Relaxed structures: Cu6Sn5 with Fe on 2 of 12 Cu sites and Sb on 2 of 10 Sn sites

The cell and atoms relaxed within their starting symmetry. The learned potential PET-MAD chose the sites of any additives.

The crystal (Cu10Fe2Sb2Sn8), relaxed in r2SCAN:
{"group": "C2", "cell": {"a": 10.993, "b": 7.321, "c": 9.812, "beta": 98.37}, "sites": [["Cu", "4c", 0.0012, 0.9978, 0.2499], ["Cu", "4c", 0.0991, 0.4866, 0.9498], ["Cu", "4c", 0.0995, 0.5149, 0.4494], ["Cu", "4c", 0.1964, 0.0035, 0.6483], ["Cu", "4c", 0.1977, 0.9969, 0.1463], ["Fe", "2a", 0, 0.1617, 0], ["Fe", "2b", 0, 0.8409, 0.5], ["Sb", "4c", 0.2075, 0.1602, 0.8964], ["Sn", "2a", 0, 0.8068, 0], ["Sn", "2b", 0, 0.1938, 0.5], ["Sn", "4c", 0.1063, 0.3357, 0.2169], ["Sn", "4c", 0.1068, 0.6622, 0.7127], ["Sn", "4c", 0.2091, 0.8406, 0.3992]]}
